Relaxed structures: P4/nmm LaCuOS(102) on Pnma MoO3(100)

1 cell of LaCuOS(102) on 3 of MoO3(100), with [010] along [001]; the film is strained by −1.6% and −4.6% in the plane and +3.0% along its normal. The learned potential PET-MAD placed the film on the substrate, for up to three pairs of terminations. DFT then relaxed up to 6 Å on each side of the interface, with the rest of the substrate held and the rest of the film rigid, and the same atoms of each slab alone.

The interface (14 Cu, 14 La, 18 Mo, 68 O and 14 S atoms), relaxed in r2SCAN+rVV10:
128
Lattice="0 3.9015 0 -11.0606 0 0 0 0 56" pbc="T T F"
O -10.141 0.112 7.486
O -6.455 0.112 7.486
O -2.768 0.112 7.486
Mo -10.141 0.282 9.142
Mo -6.454 0.282 9.142
Mo -2.768 0.282 9.142
O -10.143 2.015 9.359
O -6.456 2.015 9.359
O -2.769 2.015 9.359
O -8.299 3.886 9.683
O -4.612 3.886 9.683
O -0.925 3.886 9.683
O -10.143 0.001 11.52
O -6.456 0.001 11.52
O -2.77 0.001 11.52
O -8.3 1.88 11.82
O -4.614 1.88 11.82
O -0.927 1.88 11.82
Mo -8.297 3.609 12.048
Mo -4.61 3.609 12.048
Mo -0.923 3.609 12.048
O -8.296 3.767 13.713
O -4.609 3.767 13.713
O -0.922 3.767 13.713
O -10.139 1.817 14.307
O -6.452 1.817 14.307
O -2.765 1.817 14.307
Mo -10.139 1.651 15.973
Mo -6.452 1.651 15.973
Mo -2.765 1.651 15.973
O -10.139 3.819 16.196
O -6.452 3.819 16.196
O -2.765 3.819 16.196
O -8.296 1.95 16.504
O -4.609 1.95 16.504
O -0.922 1.95 16.504
O -10.139 1.951 18.324
O -6.452 1.951 18.324
O -2.765 1.951 18.324
O -8.296 0.082 18.633
O -4.609 0.082 18.633
O -0.922 0.082 18.633
Mo -8.296 2.25 18.855
Mo -4.609 2.25 18.855
Mo -0.922 2.25 18.855
O -8.296 2.085 20.521
O -4.609 2.085 20.521
O -0.922 2.085 20.521
O -10.139 0.134 21.116
O -6.452 0.134 21.116
O -2.765 0.134 21.116
Mo -10.13 0.305 22.778
Mo -6.467 0.306 22.778
Mo -2.756 0.317 22.776
O -10.118 2.035 22.999
O -6.47 2.037 22.992
O -2.766 2.043 22.973
O -4.623 0.017 23.306
O -0.905 0.025 23.291
O -8.295 0.018 23.362
O -2.779 3.867 25.024
O -6.448 3.875 25.146
O -10.122 3.865 25.165
O -4.611 1.871 25.417
O -0.94 1.906 25.464
O -8.269 1.925 25.609
Mo -4.592 3.619 25.573
Mo -8.299 3.737 25.732
Mo -0.925 3.719 25.653
O -4.45 3.807 27.259
O -1.009 3.831 27.329
O -8.371 3.854 27.459
O -6.124 1.889 28.879
La -8.31 1.887 29.488
Cu -0.658 1.884 29.489
La -5.208 3.84 29.611
S -2.88 1.887 29.75
S -10.745 3.835 30.087
O -7.387 3.838 30.409
Cu -1.983 3.836 30.67
O -8.708 1.885 31.9
Cu -3.187 1.883 32.038
S -5.422 1.882 32.6
La -10.896 1.883 32.679
La -7.765 3.835 32.735
S -2.245 3.833 33.078
O -9.943 3.834 33.547
Cu -4.52 3.832 33.574
Cu -5.71 1.882 34.967
O -0.224 1.881 35.011
S -7.978 1.882 35.55
La -2.443 1.874 35.655
La -10.344 3.834 35.88
S -4.812 3.831 35.977
O -1.506 3.83 36.523
Cu -7.08 3.836 36.565
Cu -8.295 1.882 37.946
O -2.808 1.881 37.99
S -10.563 1.882 38.529
La -5.028 1.874 38.634
La -1.868 3.834 38.859
S -7.397 3.831 38.956
Cu -9.664 3.836 39.544
O -4.09 3.83 39.502
Cu -10.88 1.882 40.925
O -5.393 1.881 40.969
S -2.087 1.882 41.508
La -7.613 1.874 41.613
La -4.453 3.834 41.838
S -9.981 3.831 41.935
O -6.675 3.83 42.481
Cu -1.189 3.836 42.523
O -8.006 1.88 43.935
Cu -2.413 1.88 43.911
S -4.692 1.881 44.42
La -10.235 1.879 44.556
La -7.049 3.829 44.782
S -1.489 3.831 44.906
O -9.291 3.831 45.449
Cu -3.743 3.832 45.471
Cu -4.912 1.879 46.76
O -10.614 1.88 46.922
S -7.291 1.878 47.561
La -1.715 1.881 47.722
La -9.654 3.829 47.724
S -3.989 3.833 47.823
Cu -6.233 3.83 47.866
O -0.774 3.83 48.534

The strained slab of P4/nmm LaCuOS(102) alone (14 Cu, 14 La, 14 O and 14 S atoms), relaxed in r2SCAN+rVV10:
56
Lattice="0 3.9015 0 -11.0606 0 0 0 0 33.6" pbc="T T F"
O -6.151 1.849 6.958
Cu -0.672 1.847 7.654
S -2.91 1.85 7.699
La -8.323 1.849 7.805
La -5.201 3.8 7.777
S -10.681 3.799 7.938
O -7.351 3.8 8.592
Cu -1.999 3.8 8.744
Cu -3.169 1.846 10.047
O -8.678 1.85 10.074
S -5.413 1.851 10.623
La -10.924 1.85 10.758
La -7.732 3.801 10.971
S -2.221 3.799 11.109
O -9.959 3.801 11.606
Cu -4.498 3.803 11.624
Cu -5.719 1.851 13.025
O -0.233 1.85 13.069
S -7.987 1.851 13.609
La -2.452 1.843 13.713
La -10.353 3.803 13.938
S -4.821 3.8 14.036
Cu -7.089 3.805 14.624
O -1.515 3.799 14.581
O -2.818 1.85 16.048
Cu -8.304 1.851 16.004
S -10.572 1.851 16.588
La -5.037 1.843 16.692
La -1.877 3.803 16.917
S -7.406 3.8 17.015
Cu -9.674 3.805 17.603
O -4.1 3.799 17.561
O -5.403 1.85 19.027
Cu -10.889 1.851 18.983
S -2.096 1.851 19.567
La -7.622 1.843 19.671
La -4.462 3.803 19.896
S -9.991 3.8 19.994
O -6.684 3.799 20.54
Cu -1.198 3.805 20.582
O -8.015 1.849 21.994
Cu -2.423 1.849 21.97
S -4.701 1.85 22.478
La -10.244 1.848 22.615
La -7.058 3.798 22.84
S -1.498 3.8 22.965
O -9.301 3.8 23.507
Cu -3.753 3.801 23.53
Cu -4.922 1.848 24.818
O -10.623 1.849 24.98
S -7.3 1.847 25.619
La -1.724 1.85 25.781
La -9.664 3.798 25.783
Cu -6.242 3.799 25.925
S -3.998 3.802 25.881
O -0.783 3.8 26.593
